Relaxed point defects in Ge3TeSe2 (P-3m1)

Each is one defect in a periodic cell, named by the atoms that it adds and removes. Nearby atoms may have rearranged, and its site needn't be the most stable one. Unless it was free, the lattice is the bulk crystal's, which may come from another functional.

One Te vacancy (Ge42Se28Te13), relaxed in r2SCAN+rVV10:
83
Lattice="7.6942 6.6634 0 1.9236 -9.9951 0 -3.8471 13.3268 -23.6267" pbc="T T T"
Ge 1.931 7.745 -22.655
Ge -1.949 7.779 -22.651
Ge 0.022 11.123 -22.65
Ge -0.197 4.324 -22.645
Ge 4.037 10.982 -22.647
Ge 1.928 14.439 -22.586
Ge 3.858 17.997 -22.646
Te -0.046 6.59 -21.162
Te 2 9.982 -21.159
Te -1.956 10.068 -21.159
Te 3.908 6.738 -21.133
Te 3.879 13.236 -21.133
Te -0.087 13.343 -21.132
Se -0.014 2.227 -17.895
Se -1.922 5.537 -17.895
Se 1.926 5.553 -17.889
Se 0 8.884 -17.902
Se 3.86 8.894 -17.895
Se 1.922 12.218 -17.889
Se 3.846 15.545 -17.889
Ge -0.003 4.441 -16.583
Ge 3.846 4.442 -16.583
Ge -1.921 7.769 -16.595
Ge 1.926 7.779 -16.595
Ge 5.77 7.776 -16.584
Ge -0.006 11.105 -16.595
Ge 3.849 11.105 -16.583
Ge 0.002 0.002 -14.661
Ge 1.926 3.333 -14.66
Ge 0.001 6.662 -14.661
Ge 3.85 6.663 -14.66
Ge 1.927 9.994 -14.661
Ge 5.773 9.995 -14.657
Ge 3.848 13.326 -14.66
Se 0.001 2.219 -13.356
Se 3.85 2.221 -13.357
Se 1.924 5.551 -13.357
Se 5.771 5.555 -13.357
Se 0.001 8.885 -13.357
Se 3.847 8.886 -13.356
Se 5.774 12.217 -13.356
Se -0.001 -2.22 -10.28
Se 1.923 1.114 -10.281
Se 5.77 1.113 -10.278
Se -0.001 4.444 -10.279
Se 3.846 4.444 -10.28
Se 1.923 7.776 -10.28
Se 5.768 7.776 -10.28
Ge 1.922 -3.329 -8.977
Ge -0.002 0.002 -8.978
Ge 3.845 0.002 -8.977
Ge 1.921 3.333 -8.977
Ge 5.769 3.335 -8.977
Ge 3.845 6.665 -8.977
Ge 5.77 9.996 -8.976
Ge 1.921 -1.11 -7.048
Ge 5.772 -1.108 -7.049
Ge 0.004 2.221 -7.048
Ge 3.849 2.221 -7.049
Ge 7.694 2.223 -7.049
Ge 1.925 5.554 -7.048
Ge 5.772 5.557 -7.048
Se 1.924 -5.555 -5.744
Se 3.843 -2.218 -5.744
Se 1.927 1.11 -5.741
Se 5.771 1.112 -5.745
Se 3.85 4.446 -5.744
Se 7.691 4.443 -5.74
Se 5.772 7.779 -5.741
Te 1.901 -3.363 -2.462
Te 5.755 -3.298 -2.461
Te 0 0.003 -2.453
Te 1.96 3.327 -2.452
Te 3.92 -0.027 -2.397
Te 7.681 0.073 -2.393
Te 5.709 3.284 -2.398
Ge 1.922 -7.733 -0.956
Ge 1.963 -1.131 -0.966
Ge 5.729 5.531 -0.963
Ge 3.845 -4.439 -0.922
Ge 5.928 -1.179 -0.79
Ge 3.712 2.112 -0.789
Ge 7.669 2.381 -0.803
